Relaxed structures from a DFT study of cyclo[CCHCH(O)CH2CH2CH] adsorbed on W(110)

They can include metastable forms and reference structures, such as a clean host or a free molecule. Learned potentials proposed many of the starting structures, and made any amorphous part.

A slab (C6H7OW64), relaxed in rev-vdW-DF2 with the first 32 atoms held:
78
Lattice="10.9878 0 0 -3.6626 10.3594 0 0 0 25" pbc="T T F"
W 0 0 6
W 2.747 0 6
W 5.494 0 6
W 8.241 0 6
W -0.916 2.59 6
W 1.831 2.59 6
W 4.578 2.59 6
W 7.325 2.59 6
W -1.831 5.18 6
W 0.916 5.18 6
W 3.663 5.18 6
W 6.41 5.18 6
W -2.747 7.769 6
W 0 7.769 6
W 2.747 7.769 6
W 5.494 7.769 6
W 0.916 1.295 8.243
W 3.663 1.295 8.243
W 6.41 1.295 8.243
W 9.156 1.295 8.243
W 0 3.885 8.243
W 2.747 3.885 8.243
W 5.494 3.885 8.243
W 8.241 3.885 8.243
W -0.916 6.475 8.243
W 1.831 6.475 8.243
W 4.578 6.475 8.243
W 7.325 6.475 8.243
W -1.831 9.064 8.243
W 0.916 9.064 8.243
W 3.663 9.064 8.243
W 6.41 9.064 8.243
W 2.772 0.008 10.478
W 1.825 2.597 10.477
W 4.574 2.59 10.495
W 7.325 2.582 10.487
W 10.071 2.588 10.475
W 0.902 5.189 10.489
W 3.655 5.185 10.488
W 6.382 5.16 10.46
W 9.135 5.167 10.468
W -2.744 7.763 10.508
W -0.01 7.79 10.519
W 2.74 7.777 10.492
W 5.504 7.763 10.502
W -3.642 10.35 10.501
W 4.592 10.349 10.489
W 1.85 10.358 10.481
W 0.922 1.347 12.643
W 3.662 1.334 12.617
W 6.419 1.29 12.642
W -0.006 3.893 12.648
W 5.497 3.894 12.646
W 8.244 3.867 12.634
W 9.17 1.283 12.659
W 2.74 3.898 12.656
W -0.903 6.434 12.733
W 7.321 6.404 12.689
W 1.833 6.47 12.662
W 4.58 6.472 12.654
W 0.959 9.049 12.725
W 3.659 9.063 12.667
W 6.395 9.113 12.715
W -1.844 9.138 12.772
C -2.439 7.272 14.227
O -0.341 9.165 14.336
C 7.91 8.592 14.528
H 6.75 8.486 14.552
C -1.146 6.951 14.863
C -0.492 8.192 15.423
H -1.105 6.067 15.512
H 0.901 0.018 15.693
H 0.511 7.984 15.83
C -2.744 9.289 15.865
C -1.39 8.857 16.466
H 7.437 9.079 16.587
H -0.873 9.726 16.902
H -1.542 8.127 17.277

A slab (C6H7OW64), relaxed in rev-vdW-DF2 with the first 32 atoms held:
78
Lattice="10.9878 0 0 -3.6626 10.3594 0 0 0 25" pbc="T T F"
W 0 0 6
W 2.747 0 6
W 5.494 0 6
W 8.241 0 6
W -0.916 2.59 6
W 1.831 2.59 6
W 4.578 2.59 6
W 7.325 2.59 6
W -1.831 5.18 6
W 0.916 5.18 6
W 3.663 5.18 6
W 6.41 5.18 6
W -2.747 7.769 6
W 0 7.769 6
W 2.747 7.769 6
W 5.494 7.769 6
W 0.916 1.295 8.243
W 3.663 1.295 8.243
W 6.41 1.295 8.243
W 9.156 1.295 8.243
W 0 3.885 8.243
W 2.747 3.885 8.243
W 5.494 3.885 8.243
W 8.241 3.885 8.243
W -0.916 6.475 8.243
W 1.831 6.475 8.243
W 4.578 6.475 8.243
W 7.325 6.475 8.243
W -1.831 9.064 8.243
W 0.916 9.064 8.243
W 3.663 9.064 8.243
W 6.41 9.064 8.243
W 2.736 0.007 10.492
W 5.486 0.009 10.489
W 1.835 2.611 10.501
W 4.556 2.611 10.508
W 7.333 2.582 10.505
W 10.073 2.58 10.496
W -1.82 5.172 10.495
W 0.958 5.184 10.466
W 3.68 5.191 10.469
W 6.421 5.166 10.497
W -0.004 7.777 10.478
W 2.741 7.773 10.492
W 5.494 7.764 10.488
W 8.24 7.765 10.48
W 4.553 10.345 10.466
W 7.303 10.347 10.469
W 3.665 1.267 12.65
W -0.915 6.52 12.637
W 1.829 6.481 12.613
W 4.574 6.467 12.638
W 6.41 9.045 12.634
W 3.658 9.077 12.646
W 9.153 1.235 12.698
W 0.938 1.26 12.713
W 6.415 1.3 12.662
W -0.052 3.901 12.654
W 5.483 3.886 12.66
W 8.224 3.934 12.736
W 7.334 6.462 12.662
W -1.834 9.058 12.65
W 0.915 9.077 12.655
W 2.708 3.878 12.887
C -0.535 2.149 14.202
C -1.115 3.482 14.531
H 8.726 3.418 14.661
O 2.218 3.632 14.715
C 0.714 1.67 14.852
H 0.612 0.744 15.433
H -0.142 5.24 15.367
C 1.507 2.731 15.592
C -0.541 4.278 15.731
H 2.282 2.241 16.208
H -1.36 4.532 16.422
C 0.566 3.538 16.498
H 1.145 4.262 17.092
H 0.121 2.816 17.203

A slab (C6H7OW64), relaxed in rev-vdW-DF2 with the first 32 atoms held:
78
Lattice="10.9878 0 0 -3.6626 10.3594 0 0 0 25" pbc="T T F"
W 0 0 6
W 2.747 0 6
W 5.494 0 6
W 8.241 0 6
W -0.916 2.59 6
W 1.831 2.59 6
W 4.578 2.59 6
W 7.325 2.59 6
W -1.831 5.18 6
W 0.916 5.18 6
W 3.663 5.18 6
W 6.41 5.18 6
W -2.747 7.769 6
W 0 7.769 6
W 2.747 7.769 6
W 5.494 7.769 6
W 0.916 1.295 8.243
W 3.663 1.295 8.243
W 6.41 1.295 8.243
W 9.156 1.295 8.243
W 0 3.885 8.243
W 2.747 3.885 8.243
W 5.494 3.885 8.243
W 8.241 3.885 8.243
W -0.916 6.475 8.243
W 1.831 6.475 8.243
W 4.578 6.475 8.243
W 7.325 6.475 8.243
W -1.831 9.064 8.243
W 0.916 9.064 8.243
W 3.663 9.064 8.243
W 6.41 9.064 8.243
W -0.004 0.011 10.492
W 2.75 0.001 10.496
W 8.24 0.005 10.491
W -0.915 2.605 10.499
W 1.84 2.585 10.5
W 4.578 2.586 10.5
W 7.34 2.623 10.475
W -1.816 5.19 10.486
W 0.922 5.174 10.493
W 3.67 5.169 10.489
W 6.413 5.174 10.503
W -2.748 7.772 10.489
W -0.009 7.755 10.479
W 2.746 7.759 10.489
W 5.484 7.771 10.488
W 1.824 10.331 10.461
W 6.391 1.258 12.575
W -0.902 6.473 12.648
W 7.338 6.523 12.641
W 0.884 9.051 12.648
W 0.918 1.291 12.664
W 3.671 1.324 12.727
W 9.163 1.271 12.684
W -0.017 3.889 12.66
W 2.773 3.886 12.656
W 5.502 3.916 12.732
W 8.248 3.909 12.713
W 1.847 6.48 12.651
W 4.603 6.46 12.659
W 3.708 9.031 12.747
W -1.837 9.074 12.654
W 6.393 9.081 12.661
C 6.674 0.024 14.338
O 6.832 3.607 14.352
C 5.216 0.189 14.466
C 7.49 1.227 14.535
H 1.07 9.53 14.672
H 8.575 0.996 14.757
H 3.843 1.92 14.822
C 6.958 2.456 15.262
C 4.595 1.254 15.363
C 5.65 2.173 16.02
H 7.707 2.795 16
H 3.977 0.78 16.144
H 5.19 3.134 16.297
H 5.958 1.684 16.959

A slab (C6H7OW64), relaxed in rev-vdW-DF2 with the first 32 atoms held:
78
Lattice="10.9878 0 0 -3.6626 10.3594 0 0 0 25" pbc="T T F"
W 0 0 6
W 2.747 0 6
W 5.494 0 6
W 8.241 0 6
W -0.916 2.59 6
W 1.831 2.59 6
W 4.578 2.59 6
W 7.325 2.59 6
W -1.831 5.18 6
W 0.916 5.18 6
W 3.663 5.18 6
W 6.41 5.18 6
W -2.747 7.769 6
W 0 7.769 6
W 2.747 7.769 6
W 5.494 7.769 6
W 0.916 1.295 8.243
W 3.663 1.295 8.243
W 6.41 1.295 8.243
W 9.156 1.295 8.243
W 0 3.885 8.243
W 2.747 3.885 8.243
W 5.494 3.885 8.243
W 8.241 3.885 8.243
W -0.916 6.475 8.243
W 1.831 6.475 8.243
W 4.578 6.475 8.243
W 7.325 6.475 8.243
W -1.831 9.064 8.243
W 0.916 9.064 8.243
W 3.663 9.064 8.243
W 6.41 9.064 8.243
W 2.743 0.01 10.487
W 5.487 0.007 10.491
W 1.827 2.599 10.501
W 4.557 2.603 10.494
W 7.293 2.577 10.463
W 10.051 2.577 10.466
W 0.921 5.199 10.501
W 3.646 5.188 10.516
W 6.414 5.172 10.5
W 9.153 5.173 10.48
W -2.733 7.76 10.5
W 0.028 7.786 10.459
W 2.755 7.788 10.473
W 5.507 7.756 10.503
W -3.66 10.353 10.483
W 4.578 10.355 10.49
W 6.396 1.314 12.642
W 9.15 1.264 12.628
W 0.912 9.053 12.631
W 3.652 9.066 12.646
W 0.914 1.27 12.66
W 3.645 1.327 12.665
W -0.029 3.807 12.669
W 8.226 3.843 12.68
W 5.476 3.905 12.662
W -0.949 6.494 12.666
W 1.812 6.512 12.731
W 4.617 6.495 12.65
W 7.326 6.515 12.746
W -1.833 9.099 12.652
W 6.421 9.059 12.669
W 2.754 3.889 12.752
C -1.423 4.662 14.189
O 1.885 5.165 14.291
C -1.88 6.018 14.593
H 7.969 6.079 14.743
C -0.241 4.039 14.834
H 0.758 7.108 15.206
H -0.423 3.122 15.405
C 0.828 4.945 15.373
C 0.325 6.328 15.86
C -1.206 6.511 15.88
H -1.44 7.573 16.053
H 1.401 4.434 16.16
H -1.631 5.941 16.727
H 0.721 6.522 16.869
